Relaxed structures: Fm-3m Pt(111) on Pm-3n Nb3Au(111)

7 cells of Pt(111) on 1 of Nb3Au(111), with [3-1-2] along [10-1]; the film is strained by −0.1% and −0.1% in the plane and +0.3% along its normal. The learned potential PET-MAD placed the film on the substrate, for up to three pairs of terminations. DFT then relaxed up to 6 Å on each side of the interface, with the rest of the substrate held and the rest of the film rigid, and the same atoms of each slab alone.

The interface (Au8Nb24Pt42), relaxed in r2SCAN+rVV10:
74
Lattice="7.3587 0 0 -3.6793 6.3728 0 0 0 38.4" pbc="T T F"
Au -0.007 4.253 6.994
Nb 1.726 0.169 7.672
Nb 6.346 1.427 7.675
Nb 2.949 4.786 7.674
Au 3.676 2.122 8.182
Nb 0.849 2.538 9.008
Nb -1.915 4.368 9.008
Nb 1.059 5.843 9.008
Au 0.002 0 9.939
Nb 2.783 0.534 10.438
Nb 5.501 2.143 10.439
Nb 2.748 3.698 10.441
Au -0.002 4.245 11.224
Nb 5.471 0 12.018
Nb 0.944 1.63 12.021
Nb 4.62 4.74 12.021
Au 3.679 2.124 12.726
Nb -0.913 2.685 13.499
Nb 1.82 4.247 13.512
Nb -0.909 5.83 13.506
Au 7.353 0.002 14.236
Nb 4.644 0.479 14.96
Nb 1.785 2.124 14.974
Nb 4.603 3.795 14.97
Au -0.004 4.259 15.831
Nb 1.882 0.001 16.445
Nb -0.92 1.665 16.408
Nb 2.703 4.756 16.491
Au 3.697 2.12 17.031
Nb 0.965 2.639 18.146
Nb -1.903 4.216 18.061
Nb 0.831 5.938 18.114
Pt -0.016 0.065 18.312
Pt 2.619 0.916 19.348
Pt 5.554 1.913 19.267
Pt 3.17 3.542 19.351
Pt -0.028 4.072 19.996
Pt 2.083 5.715 20.334
Pt -2.416 5.356 20.382
Pt 5.164 1.465 22.006
Pt 2.535 0.664 22.114
Pt 3.078 3.333 22.082
Pt 0.447 2.395 22.202
Pt -1.666 4.1 22.454
Pt 0.853 5.115 22.477
Pt 3.568 6.1 22.51
Pt 3.586 1.797 24.462
Pt 0.98 0.913 24.615
Pt -1.145 2.647 24.611
Pt 1.487 3.59 24.6
Pt 4.079 4.489 24.629
Pt -0.68 5.457 24.642
Pt 1.952 6.364 24.637
Pt 4.082 0.262 26.865
Pt -0.648 1.172 26.865
Pt 1.98 2.082 26.865
Pt 4.608 2.993 26.865
Pt -0.123 3.903 26.865
Pt 2.505 4.814 26.865
Pt -2.225 5.724 26.865
Pt 2.506 0.565 29.119
Pt 5.134 1.475 29.119
Pt 0.403 2.385 29.119
Pt 3.032 3.296 29.119
Pt -1.699 4.206 29.119
Pt 0.929 5.117 29.119
Pt 3.557 6.027 29.119
Pt 0.926 0.869 31.411
Pt 3.554 1.779 31.411
Pt -1.177 2.689 31.411
Pt 1.451 3.6 31.411
Pt 4.08 4.51 31.411
Pt -0.651 5.42 31.411
Pt 1.977 6.331 31.411

The strained slab of Fm-3m Pt(111) alone (Pt42), relaxed in r2SCAN+rVV10:
42
Lattice="7.3587 0 0 -3.6793 6.3728 0 0 0 25.6" pbc="T T F"
Pt 4.099 0.257 7.128
Pt -0.632 1.167 7.128
Pt 1.996 2.078 7.128
Pt 4.625 2.988 7.128
Pt -0.106 3.898 7.128
Pt 2.522 4.809 7.128
Pt -2.209 5.719 7.128
Pt 2.524 0.557 9.421
Pt 5.152 1.468 9.421
Pt 0.421 2.378 9.421
Pt 3.049 3.288 9.421
Pt -1.681 4.199 9.421
Pt 0.947 5.109 9.421
Pt 3.575 6.02 9.421
Pt 0.948 0.861 11.674
Pt 3.576 1.771 11.674
Pt -1.155 2.682 11.674
Pt 1.473 3.592 11.674
Pt 4.101 4.503 11.674
Pt -0.629 5.413 11.674
Pt 1.999 6.323 11.674
Pt 4.104 0.255 13.925
Pt -0.626 1.165 13.925
Pt 2.002 2.075 13.925
Pt 4.63 2.986 13.925
Pt -0.101 3.896 13.925
Pt 2.527 4.807 13.925
Pt -2.203 5.717 13.925
Pt 2.528 0.558 16.179
Pt 5.156 1.468 16.179
Pt 0.426 2.379 16.179
Pt 3.054 3.289 16.179
Pt -1.677 4.199 16.179
Pt 0.951 5.11 16.179
Pt 3.579 6.02 16.179
Pt 0.948 0.862 18.471
Pt 3.576 1.772 18.471
Pt -1.155 2.682 18.471
Pt 1.474 3.593 18.471
Pt 4.102 4.503 18.471
Pt -0.629 5.414 18.471
Pt 1.999 6.324 18.471

The interface (Au8Nb24Pt42), relaxed in r2SCAN+rVV10:
74
Lattice="7.3587 0 0 -3.6793 6.3728 0 0 0 38.4" pbc="T T F"
Nb 1.691 0.19 7.251
Nb 6.349 1.379 7.254
Nb 2.992 4.811 7.25
Au 3.678 2.122 7.659
Nb 0.806 2.604 8.476
Nb -1.835 4.37 8.477
Nb 1.026 5.776 8.476
Au -3.676 6.372 9.502
Nb 2.798 0.535 9.948
Nb 5.494 2.152 9.949
Nb 2.742 3.686 9.95
Au -0.002 4.245 10.755
Nb 5.463 0.003 11.543
Nb 0.951 1.636 11.546
Nb 4.62 4.73 11.548
Au 3.679 2.124 12.249
Nb -0.926 2.661 13.025
Nb 1.821 4.231 13.018
Nb -0.907 5.828 13.036
Au 3.682 6.357 13.751
Nb 4.617 0.519 14.505
Nb 1.809 2.094 14.526
Nb 4.594 3.769 14.512
Au 0.006 4.252 15.305
Nb -0.906 1.675 15.886
Nb 2.695 4.751 15.955
Nb -1.769 6.339 16.002
Au 3.728 2.139 16.644
Nb 1.014 2.641 17.594
Nb -1.8 4.086 17.633
Nb 0.75 5.899 17.596
Au 7.301 0.075 17.851
Pt 2.932 3.942 18.713
Pt 2.926 1.126 19.111
Pt 0.101 4.26 19.605
Pt 5.157 2.595 19.766
Pt -2.339 5.402 19.927
Pt 1.896 6.24 19.934
Pt 0.391 1.632 19.966
Pt 2.144 1.903 21.958
Pt 4.152 3.764 22.024
Pt 1.564 4.591 22.031
Pt 4.697 1.03 22.105
Pt -0.574 2.849 22.11
Pt -0.994 5.577 22.144
Pt -0.011 0.072 22.167
Pt 3.653 2.218 24.319
Pt 1.047 3.116 24.324
Pt 1.583 0.404 24.385
Pt 6.295 1.305 24.391
Pt -1.598 4.031 24.378
Pt 3.138 4.926 24.364
Pt 0.53 5.849 24.384
Pt 3.146 0.698 26.62
Pt 0.517 1.608 26.62
Pt 5.248 2.518 26.62
Pt 2.62 3.429 26.62
Pt -0.008 4.339 26.62
Pt -2.636 5.25 26.62
Pt 2.094 6.16 26.62
Pt -0.008 0.091 28.874
Pt 4.723 1.002 28.874
Pt 2.094 1.912 28.874
Pt -0.534 2.823 28.874
Pt 4.197 3.733 28.874
Pt 1.569 4.644 28.874
Pt -1.059 5.554 28.874
Pt 1.567 0.392 31.166
Pt 6.298 1.302 31.166
Pt 3.67 2.213 31.166
Pt 1.042 3.123 31.166
Pt -1.586 4.034 31.166
Pt 3.144 4.944 31.166
Pt 0.516 5.854 31.166
